Relaxed structures: Pm-3m LuMg(111) on P63/mmc MoTe2(0001)

4 cells of LuMg(111) on 9 of MoTe2(0001), with [1-10] along [11-20]; the film is strained by +1.4% and +1.4% in the plane and −0.2% along its normal. The learned potential PET-MAD placed the film on the substrate, for up to three pairs of terminations. DFT then relaxed up to 6 Å on each side of the interface, with the rest of the substrate held and the rest of the film rigid, and the same atoms of each slab alone.

The interface (24 Lu, 24 Mg, 36 Mo and 72 Te atoms), relaxed in r2SCAN+rVV10:
156
Lattice="10.6375 0 0 -5.3187 9.2123 0 0 0 51.84" pbc="T T F"
Te 1.768 1.024 6.759
Te 5.314 1.024 6.759
Te 8.86 1.024 6.759
Te -0.005 4.094 6.759
Te 3.541 4.094 6.759
Te 7.087 4.094 6.759
Te -1.778 7.165 6.759
Te 1.768 7.165 6.759
Te 5.314 7.165 6.759
Mo -0.007 2.048 8.548
Mo 3.539 2.048 8.548
Mo 7.085 2.048 8.548
Mo -1.78 5.119 8.548
Mo 1.766 5.119 8.548
Mo 5.312 5.119 8.548
Mo -3.553 8.19 8.548
Mo -0.007 8.19 8.548
Mo 3.539 8.19 8.548
Te 1.767 1.024 10.342
Te 5.313 1.024 10.342
Te 8.859 1.024 10.342
Te -0.006 4.094 10.342
Te 3.54 4.094 10.342
Te 7.086 4.094 10.342
Te -1.779 7.165 10.342
Te 1.767 7.165 10.342
Te 5.313 7.165 10.342
Te 0 2.047 13.82
Te 3.546 2.047 13.82
Te 7.092 2.047 13.82
Te -1.773 5.118 13.82
Te 1.773 5.118 13.82
Te 5.319 5.118 13.82
Te -3.546 8.189 13.82
Te 0 8.189 13.82
Te 3.546 8.189 13.82
Mo 1.773 1.024 15.615
Mo 5.319 1.024 15.615
Mo 8.865 1.024 15.615
Mo 0 4.094 15.615
Mo 3.546 4.094 15.615
Mo 7.092 4.094 15.615
Mo -1.773 7.165 15.615
Mo 1.773 7.165 15.615
Mo 5.319 7.165 15.615
Te 0 2.047 17.41
Te 3.546 2.047 17.41
Te 7.092 2.047 17.41
Te -1.773 5.118 17.41
Te 1.773 5.118 17.41
Te 5.319 5.118 17.41
Te -3.546 8.189 17.41
Te 0 8.189 17.41
Te 3.546 8.189 17.41
Te 1.773 1.024 20.939
Te 5.319 1.024 20.939
Te 8.865 1.024 20.939
Te 0 4.094 20.939
Te 3.546 4.094 20.939
Te 7.092 4.094 20.939
Te -1.773 7.165 20.939
Te 1.773 7.165 20.939
Te 5.319 7.165 20.939
Mo 0 2.047 22.735
Mo 3.546 2.047 22.735
Mo 7.092 2.047 22.735
Mo -1.773 5.118 22.735
Mo 1.773 5.118 22.735
Mo 5.319 5.118 22.735
Mo -3.546 8.189 22.735
Mo 0 8.189 22.735
Mo 3.546 8.189 22.735
Te 1.773 1.024 24.53
Te 5.319 1.024 24.53
Te 8.865 1.024 24.53
Te 0 4.094 24.53
Te 3.546 4.094 24.53
Te 7.092 4.094 24.53
Te -1.773 7.165 24.53
Te 1.773 7.165 24.53
Te 5.319 7.165 24.53
Te -0.006 1.993 27.981
Te 3.548 2.046 28.047
Te -3.597 8.203 27.972
Te 3.58 8.199 27.965
Te 7.068 2.046 28.06
Te -1.809 5.094 28.058
Te 1.786 5.095 28.059
Te 5.308 5.097 28.059
Te -0.01 8.201 28.072
Mo 1.762 1.004 29.813
Mo 8.867 0.994 29.806
Mo -0.011 3.964 29.793
Mo -1.91 7.211 29.792
Mo 1.896 7.215 29.792
Mo 5.307 7.177 29.814
Mo 5.296 1.095 29.857
Mo 3.595 4.044 29.855
Mo 7.019 4.057 29.86
Te -1.715 5.147 31.541
Te 1.699 5.146 31.53
Te -0.009 8.101 31.515
Te -0.011 2.014 31.642
Te -3.569 8.185 31.661
Te 3.554 8.189 31.661
Te 3.466 1.998 31.77
Te 7.149 1.994 31.754
Te 5.304 5.186 31.764
Lu 5.31 0.673 33.796
Lu 7.359 4.234 33.798
Lu 3.229 4.253 33.816
Lu 5.316 9.207 33.936
Mg -0.025 6.121 34.652
Mg 2.575 1.488 35.03
Mg 5.293 6.21 35.021
Mg 8.018 1.485 35.05
Lu -0.015 3.08 35.912
Lu -2.654 7.644 35.894
Lu 2.614 7.639 35.907
Lu 5.311 3.047 36.161
Mg 2.624 4.592 36.983
Mg 7.979 4.592 36.979
Mg -0.017 9.171 36.978
Mg 5.291 9.193 37.045
Lu -0.024 6.122 37.965
Lu 2.626 1.525 38.091
Lu 7.941 1.521 38.099
Lu 5.28 6.122 38.087
Mg -0.038 3.056 39.163
Mg 5.281 3.056 39.163
Mg -2.697 7.662 39.163
Mg 2.621 7.662 39.163
Lu 2.621 4.592 40.232
Lu 7.94 4.592 40.232
Lu -0.038 9.198 40.232
Lu 5.281 9.198 40.232
Mg 2.625 1.52 41.175
Mg 7.944 1.52 41.175
Mg -0.034 6.126 41.175
Mg 5.285 6.126 41.175
Lu -0.038 3.057 42.349
Lu 5.281 3.057 42.349
Lu -2.697 7.663 42.349
Lu 2.622 7.663 42.349
Mg 2.625 4.587 43.565
Mg 7.943 4.587 43.565
Mg -0.035 9.193 43.565
Mg 5.284 9.193 43.565
Lu 2.625 1.518 44.227
Lu 7.944 1.518 44.227
Lu -0.034 6.124 44.227
Lu 5.284 6.124 44.227
Mg -0.033 3.057 45.332
Mg 5.286 3.057 45.332
Mg -2.692 7.663 45.332
Mg 2.627 7.663 45.332

The strained slab of Pm-3m LuMg(111) alone (24 Lu and 24 Mg atoms), relaxed in r2SCAN+rVV10:
48
Lattice="10.6375 0 0 -5.3187 9.2123 0 0 0 25.6" pbc="T T F"
Lu 2.634 4.537 7.125
Lu 7.953 4.537 7.125
Lu -0.025 9.143 7.125
Lu 5.293 9.143 7.125
Mg 2.625 1.471 8
Mg 7.944 1.471 8
Mg -0.035 6.077 8
Mg 5.284 6.077 8
Lu -0.039 3.008 9.027
Lu 5.279 3.008 9.027
Lu -2.699 7.614 9.027
Lu 2.62 7.614 9.027
Mg 2.616 4.544 10.219
Mg 7.935 4.544 10.219
Mg -0.043 9.15 10.219
Mg 5.276 9.15 10.219
Lu 2.595 1.483 11.198
Lu 7.914 1.483 11.198
Lu -0.064 6.09 11.198
Lu 5.255 6.09 11.198
Mg -0.069 3.02 12.31
Mg 5.25 3.02 12.31
Mg -2.728 7.626 12.31
Mg 2.59 7.626 12.31
Lu 2.591 4.555 13.378
Lu 7.909 4.555 13.378
Lu -0.069 9.161 13.378
Lu 5.25 9.161 13.378
Mg 2.595 1.483 14.322
Mg 7.913 1.483 14.322
Mg -0.065 6.089 14.322
Mg 5.254 6.089 14.322
Lu -0.068 3.02 15.495
Lu 5.25 3.02 15.495
Lu -2.728 7.627 15.495
Lu 2.591 7.627 15.495
Mg 2.594 4.55 16.711
Mg 7.912 4.55 16.711
Mg -0.066 9.156 16.711
Mg 5.253 9.156 16.711
Lu 2.594 1.481 17.374
Lu 7.913 1.481 17.374
Lu -0.065 6.087 17.374
Lu 5.254 6.087 17.374
Mg -0.063 3.02 18.479
Mg 5.255 3.02 18.479
Mg -2.723 7.627 18.479
Mg 2.596 7.627 18.479

The interface (24 Lu, 24 Mg, 36 Mo and 72 Te atoms), relaxed in r2SCAN+rVV10:
156
Lattice="10.6375 0 0 -5.3187 9.2123 0 0 0 51.84" pbc="T T F"
Te 1.768 1.024 6.756
Te 5.314 1.024 6.756
Te 8.86 1.024 6.756
Te -0.005 4.094 6.756
Te 3.541 4.094 6.756
Te 7.087 4.094 6.756
Te -1.778 7.165 6.756
Te 1.768 7.165 6.756
Te 5.314 7.165 6.756
Mo -0.007 2.048 8.546
Mo 3.539 2.048 8.546
Mo 7.085 2.048 8.546
Mo -1.78 5.119 8.546
Mo 1.766 5.119 8.546
Mo 5.312 5.119 8.546
Mo -3.553 8.19 8.546
Mo -0.007 8.19 8.546
Mo 3.539 8.19 8.546
Te 1.767 1.024 10.34
Te 5.313 1.024 10.34
Te 8.859 1.024 10.34
Te -0.006 4.094 10.34
Te 3.54 4.094 10.34
Te 7.086 4.094 10.34
Te -1.779 7.165 10.34
Te 1.767 7.165 10.34
Te 5.313 7.165 10.34
Te 0 2.047 13.818
Te 3.546 2.047 13.818
Te 7.092 2.047 13.818
Te -1.773 5.118 13.818
Te 1.773 5.118 13.818
Te 5.319 5.118 13.818
Te -3.546 8.189 13.818
Te 0 8.189 13.818
Te 3.546 8.189 13.818
Mo 1.773 1.024 15.613
Mo 5.319 1.024 15.613
Mo 8.865 1.024 15.613
Mo 0 4.094 15.613
Mo 3.546 4.094 15.613
Mo 7.092 4.094 15.613
Mo -1.773 7.165 15.613
Mo 1.773 7.165 15.613
Mo 5.319 7.165 15.613
Te 0 2.047 17.408
Te 3.546 2.047 17.408
Te 7.092 2.047 17.408
Te -1.773 5.118 17.408
Te 1.773 5.118 17.408
Te 5.319 5.118 17.408
Te -3.546 8.189 17.408
Te 0 8.189 17.408
Te 3.546 8.189 17.408
Te 1.773 1.024 20.937
Te 5.319 1.024 20.937
Te 8.865 1.024 20.937
Te 0 4.094 20.937
Te 3.546 4.094 20.937
Te 7.092 4.094 20.937
Te -1.773 7.165 20.937
Te 1.773 7.165 20.937
Te 5.319 7.165 20.937
Mo 0 2.047 22.733
Mo 3.546 2.047 22.733
Mo 7.092 2.047 22.733
Mo -1.773 5.118 22.733
Mo 1.773 5.118 22.733
Mo 5.319 5.118 22.733
Mo -3.546 8.189 22.733
Mo 0 8.189 22.733
Mo 3.546 8.189 22.733
Te 1.773 1.024 24.528
Te 5.319 1.024 24.528
Te 8.865 1.024 24.528
Te 0 4.094 24.528
Te 3.546 4.094 24.528
Te 7.092 4.094 24.528
Te -1.773 7.165 24.528
Te 1.773 7.165 24.528
Te 5.319 7.165 24.528
Te 0.006 2.042 27.942
Te 3.531 2.09 27.994
Te 7.116 2.088 27.989
Te -1.798 5.074 27.989
Te 1.809 5.076 27.994
Te -3.592 8.176 27.995
Te -0.001 8.186 27.976
Te 3.598 8.174 27.995
Te 5.321 5.114 28.091
Mo 5.324 1.091 29.741
Mo -1.83 7.122 29.742
Mo 1.83 7.129 29.744
Mo 1.746 1.037 29.767
Mo 8.9 1.036 29.764
Mo 0.004 4.055 29.765
Mo 3.552 4.093 29.87
Mo 7.092 4.093 29.86
Mo 5.322 7.156 29.871
Te -0.001 8.187 31.368
Te 0.003 2.043 31.599
Te 3.537 1.966 31.61
Te 7.111 1.968 31.601
Te -1.697 5.137 31.606
Te 1.701 5.143 31.608
Te -3.481 8.234 31.612
Te 3.485 8.235 31.606
Te 5.324 5.112 31.814
Mg 2.82 3.657 33.859
Mg 7.83 3.656 33.862
Mg 5.322 7.991 33.855
Mg 0.004 8.173 34.053
Lu 2.577 0.543 34.624
Lu 8.073 0.538 34.624
Lu 0.013 5.004 34.616
Lu 5.327 5.102 35.004
Mg 5.322 1.979 35.606
Mg -2.608 6.665 35.608
Mg 2.615 6.665 35.619
Mg -0.006 2.04 35.672
Lu 2.656 3.569 36.825
Lu 7.973 3.572 36.826
Lu 5.318 8.181 36.823
Lu -0.004 8.18 36.916
Mg 2.642 0.51 37.866
Mg 7.975 0.51 37.86
Mg -0.011 5.104 37.856
Mg 5.301 5.117 38.021
Lu -0.023 2.049 38.972
Lu 5.296 2.049 38.972
Lu -2.682 6.655 38.972
Lu 2.636 6.655 38.972
Mg 2.636 3.584 40.041
Mg 7.955 3.584 40.041
Mg -0.023 8.19 40.041
Mg 5.296 8.19 40.041
Lu 2.634 0.513 41.066
Lu 7.952 0.513 41.066
Lu -0.026 5.12 41.066
Lu 5.293 5.12 41.066
Mg -0.021 2.048 42.132
Mg 5.298 2.048 42.132
Mg -2.68 6.654 42.132
Mg 2.639 6.654 42.132
Lu 2.64 3.586 43.281
Lu 7.959 3.586 43.281
Lu -0.019 8.192 43.281
Lu 5.3 8.192 43.281
Mg 2.638 0.514 44.233
Mg 7.957 0.514 44.233
Mg -0.021 5.12 44.233
Mg 5.298 5.12 44.233
Lu -0.022 2.051 45.209
Lu 5.297 2.051 45.209
Lu -2.681 6.657 45.209
Lu 2.637 6.657 45.209

The strained slab of Pm-3m LuMg(111) alone (24 Lu and 24 Mg atoms), relaxed in r2SCAN+rVV10:
48
Lattice="10.6375 0 0 -5.3187 9.2123 0 0 0 25.6" pbc="T T F"
Mg 2.672 3.567 7.075
Mg 7.991 3.569 7.075
Mg 0.013 8.173 7.075
Mg 5.331 8.175 7.075
Lu 2.679 0.492 8.193
Lu 7.996 0.493 8.193
Lu 0.02 5.098 8.193
Lu 5.337 5.1 8.193
Mg 0.015 2.03 8.832
Mg 5.333 2.031 8.833
Mg -2.644 6.635 8.832
Mg 2.674 6.637 8.833
Lu 2.669 3.568 10.077
Lu 7.988 3.568 10.078
Lu 0.009 8.175 10.077
Lu 5.329 8.174 10.077
Mg 2.666 0.497 11.249
Mg 7.985 0.497 11.248
Mg 0.007 5.104 11.249
Mg 5.325 5.103 11.248
Lu 0.004 2.032 12.239
Lu 5.323 2.032 12.239
Lu -2.655 6.638 12.239
Lu 2.663 6.638 12.239
Mg 2.663 3.567 13.308
Mg 7.982 3.567 13.308
Mg 0.004 8.174 13.308
Mg 5.323 8.174 13.308
Lu 2.661 0.497 14.333
Lu 7.979 0.497 14.333
Lu 0.001 5.103 14.333
Lu 5.32 5.103 14.333
Mg 0.007 2.032 15.399
Mg 5.325 2.032 15.399
Mg -2.653 6.638 15.399
Mg 2.666 6.638 15.399
Lu 2.667 3.569 16.548
Lu 7.986 3.569 16.548
Lu 0.008 8.175 16.548
Lu 5.327 8.175 16.548
Mg 2.665 0.498 17.5
Mg 7.984 0.498 17.5
Mg 0.006 5.104 17.5
Mg 5.325 5.104 17.5
Lu 0.005 2.034 18.476
Lu 5.324 2.034 18.476
Lu -2.654 6.64 18.476
Lu 2.665 6.64 18.476
